Relaxed structures: Rb2TiF6

One point defect at a time was put into Rb2TiF6: Ti vacancy; Ti interstitial; O interstitial. The perfect cell has 36 atoms. Its lattice was held, and the atoms relaxed.

Rb2TiF6 (Fm-3m), relaxed in r2SCAN:
{"group": "Fm-3m", "cell": {"a": 8.58}, "sites": [["F", "24e", 0, 0, 0.2181], ["Rb", "8c", 0.25, 0.25, 0.25], ["Ti", "4a", 0, 0, 0]]}

Rb2TiF6 (Fm-3m), relaxed in r2SCAN+D3(BJ)-ATM:
{"group": "Fm-3m", "cell": {"a": 8.513}, "sites": [["F", "24e", 0, 0, 0.2197], ["Rb", "8c", 0.25, 0.25, 0.25], ["Ti", "4a", 0, 0, 0]]}

A neutral Ti vacancy in Rb2TiF6 (Fm-3m), 36-atom cell, spin-polarized, relaxed in r2SCAN:
35
Lattice="0 -8.58 0 0 0 8.58 -8.58 0 0" pbc="T T T"
F -2.447 -4.294 0.015
F -4.274 -2.438 0.014
F -8.197 -0.58 0.001
F -8.297 -0.532 1.71
F -4.32 -4.344 1.861
Rb -6.684 -6.62 2.024
Rb -2.221 -6.402 2.128
Rb -2.126 -2.031 2.107
Rb -6.282 -2.309 2.241
F -4.322 -8.569 2.413
F -0.021 -4.286 2.408
Ti -4.327 -8.544 4.284
F -2.448 -8.506 4.285
F -4.398 -6.696 4.292
F -0.112 -6.171 4.282
F -6.752 -4.387 4.291
Ti -0.04 -4.291 4.283
F -1.901 -4.206 4.273
F -8.536 -2.424 4.284
F -4.238 -1.848 4.276
F -6.196 -0.058 4.283
F -0.039 -4.287 6.157
F -4.323 -0.005 6.155
Rb -6.278 -2.31 6.323
Rb -2.228 -6.398 6.435
Rb -6.7 -6.631 6.546
Rb -2.13 -2.035 6.463
F -4.274 -4.297 6.706
F -8.298 -0.549 6.872
F -1.893 -8.123 8.57
F -0.471 -6.698 8.568
F -4.401 -6.179 8.551
F -6.194 -4.253 8.555
Ti -4.314 -4.319 8.574
F -6.177 -0.244 8.577

A neutral Ti vacancy in Rb2TiF6 (Fm-3m), 36-atom cell, spin-polarized, relaxed in PBEsol:
35
Lattice="0 -8.5942 0 0 0 8.5942 -8.5942 0 0" pbc="T T T"
F -2.451 -4.314 0.032
F -4.235 -2.425 0.039
F -8.347 -0.588 0.003
F -6.286 -0.285 0
F -8.436 -0.569 1.706
F -4.334 -4.34 1.861
Rb -6.693 -6.712 1.988
Rb -2.231 -6.374 2.162
Rb -6.308 -2.267 2.2
Rb -2.17 -2.134 2.183
F -4.301 -8.571 2.423
F -8.568 -4.313 2.417
Ti -4.309 -8.56 4.291
F -2.432 -8.559 4.292
F -4.337 -6.713 4.314
F -0.04 -6.195 4.285
F -6.719 -4.356 4.31
Ti -8.574 -4.316 4.29
F -1.858 -4.257 4.27
F -8.55 -2.446 4.294
F -4.262 -1.853 4.269
F -6.182 -0.023 4.291
F -0.014 -4.321 6.162
F -4.301 -0.022 6.159
Rb -2.245 -6.361 6.417
Rb -6.301 -2.266 6.373
Rb -2.169 -2.128 6.4
Rb -6.722 -6.732 6.599
F -4.252 -4.243 6.721
F -8.431 -0.588 6.892
F -4.426 -6.159 8.538
F -1.834 -8.003 8.581
F -0.459 -6.611 8.58
Ti -4.32 -4.3 8.588
F -6.192 -4.203 8.554

A neutral Ti interstitial in Rb2TiF6 (Fm-3m), 36-atom cell, spin-polarized, relaxed in r2SCAN:
{"group": "Pm-3m", "cell": {"a": 8.58}, "sites": [["F", "6e", 0, 0, 0.2186], ["F", "6f", 0.2469, 0.5, 0.5], ["F", "12h", 0, 0.2794, 0.5], ["Rb", "8g", 0.2424, 0.2424, 0.2424], ["Ti", "1a", 0, 0, 0], ["Ti", "1b", 0.5, 0.5, 0.5], ["Ti", "3c", 0, 0.5, 0.5]]}

A neutral Ti interstitial in Rb2TiF6 (Fm-3m), 36-atom cell, spin-polarized, relaxed in PBEsol:
{"group": "Pm-3m", "cell": {"a": 8.594}, "sites": [["F", "6e", 0, 0, 0.2191], ["F", "6f", 0.2483, 0.5, 0.5], ["F", "12h", 0, 0.2805, 0.5], ["Rb", "8g", 0.2413, 0.2413, 0.2413], ["Ti", "1a", 0, 0, 0], ["Ti", "1b", 0.5, 0.5, 0.5], ["Ti", "3c", 0, 0.5, 0.5]]}

A neutral Ti interstitial in Rb2TiF6 (Fm-3m), 36-atom cell, spin-polarized, relaxed in r2SCAN+D3(BJ)-ATM:
{"group": "Pm-3m", "cell": {"a": 8.513}, "sites": [["F", "6e", 0, 0, 0.2203], ["F", "6f", 0.2473, 0.5, 0.5], ["F", "12h", 0, 0.2776, 0.5], ["Rb", "8g", 0.2424, 0.2424, 0.2424], ["Ti", "1a", 0, 0, 0], ["Ti", "1b", 0.5, 0.5, 0.5], ["Ti", "3c", 0, 0.5, 0.5]]}

A neutral O interstitial in Rb2TiF6 (Fm-3m), 36-atom cell, relaxed in r2SCAN:
37
Lattice="0 -8.58 0 0 0 8.58 -8.58 0 0" pbc="T T T"
F -6.719 -8.491 0.03
F -1.876 -8.491 0.03
Ti -0.007 -8.472 0.029
F -0.007 -6.611 0.016
F -4.297 -2.42 -0.001
F -0.007 -1.776 0.041
F -4.297 -4.349 1.842
F -0.007 -8.479 1.896
Rb -6.514 -2.108 2.102
Rb -2.081 -2.108 2.102
Rb -6.452 -6.357 2.162
Rb -2.143 -6.357 2.162
F -0.007 -4.238 2.432
F -4.297 -0.288 2.514
F -4.297 -2.741 3.767
F -4.297 -6.616 4.177
Ti -4.297 -8.478 4.326
F -6.171 -8.427 4.275
F -2.424 -8.427 4.275
F -0.007 -6.111 4.304
F -6.723 -4.249 4.311
F -1.871 -4.249 4.311
Ti -0.007 -4.241 4.309
F -0.007 -2.369 4.307
O -4.297 -1.801 4.855
F -4.297 -8.421 6.19
F -0.007 -4.24 6.183
Rb -6.452 -6.371 6.428
Rb -2.143 -6.371 6.428
Rb -6.53 -2.11 6.537
Rb -2.065 -2.11 6.537
F -0.007 -8.5 6.74
F -4.297 -4.316 6.697
F -4.297 -6.163 8.558
F -6.174 -4.272 8.568
Ti -4.297 -4.291 8.559
F -2.421 -4.272 8.568

A neutral O interstitial in Rb2TiF6 (Fm-3m), 36-atom cell, relaxed in PBEsol:
37
Lattice="0 -8.5942 0 0 0 8.5942 -8.5942 0 0" pbc="T T T"
F -6.734 -8.517 0.028
F -1.875 -8.517 0.028
Ti -0.007 -8.498 0.027
F -0.007 -6.636 0.009
F -4.304 -6.179 0.014
F -0.007 -1.787 0.045
F -4.304 -4.335 1.849
F -0.007 -8.498 1.893
Rb -6.521 -2.115 2.107
Rb -2.088 -2.115 2.107
Rb -6.478 -6.353 2.166
Rb -2.131 -6.353 2.166
F -0.007 -4.242 2.446
F -4.304 -0.341 2.522
F -4.304 -2.732 3.815
F -4.304 -6.617 4.131
Ti -4.304 -8.475 4.314
F -6.176 -8.407 4.259
F -2.433 -8.407 4.259
F -0.007 -6.112 4.321
F -6.739 -4.257 4.324
F -1.87 -4.257 4.324
Ti -0.007 -4.243 4.323
F -0.007 -2.373 4.316
O -4.304 -1.768 4.885
F -4.304 -8.405 6.177
F -0.007 -4.237 6.196
Rb -6.466 -6.386 6.437
Rb -2.143 -6.386 6.437
Rb -6.532 -2.122 6.551
Rb -2.077 -2.122 6.551
F -4.304 -4.365 6.718
F -0.007 -8.531 6.753
F -6.18 -4.287 8.585
Ti -4.304 -4.309 8.579
F -2.429 -4.287 8.585
F -4.304 -2.439 8.569

A neutral O interstitial in Rb2TiF6 (Fm-3m), 36-atom cell, relaxed in r2SCAN+D3(BJ)-ATM:
37
Lattice="0 -8.5127 0 0 0 8.5127 -8.5127 0 0" pbc="T T T"
F -6.652 -8.418 0.028
F -1.875 -8.418 0.028
Ti -0.007 -8.398 0.026
F -0.007 -6.538 0.016
F -4.264 -2.389 0.021
F -0.007 -1.769 0.037
F -4.264 -4.342 1.839
F -0.007 -8.409 1.893
Rb -6.396 -6.313 2.148
Rb -2.131 -6.313 2.148
Rb -6.468 -2.086 2.084
Rb -2.059 -2.086 2.084
F -0.007 -4.204 2.399
F -4.264 -0.259 2.48
F -4.264 -2.742 3.713
F -6.136 -8.371 4.246
F -2.391 -8.371 4.246
F -4.264 -6.554 4.18
Ti -4.264 -8.418 4.299
F -0.007 -6.075 4.268
F -6.657 -4.214 4.277
F -1.87 -4.214 4.277
Ti -0.007 -4.207 4.274
F -0.007 -2.335 4.273
O -4.264 -1.809 4.805
F -0.007 -4.207 6.147
F -4.264 -8.384 6.162
Rb -6.399 -6.319 6.375
Rb -2.129 -6.319 6.375
Rb -6.479 -2.088 6.485
Rb -2.049 -2.088 6.485
F -4.264 -4.263 6.631
F -0.007 -8.425 6.671
F -4.264 -6.129 8.471
Ti -4.264 -4.257 8.491
F -6.138 -4.238 8.502
F -2.389 -4.238 8.502
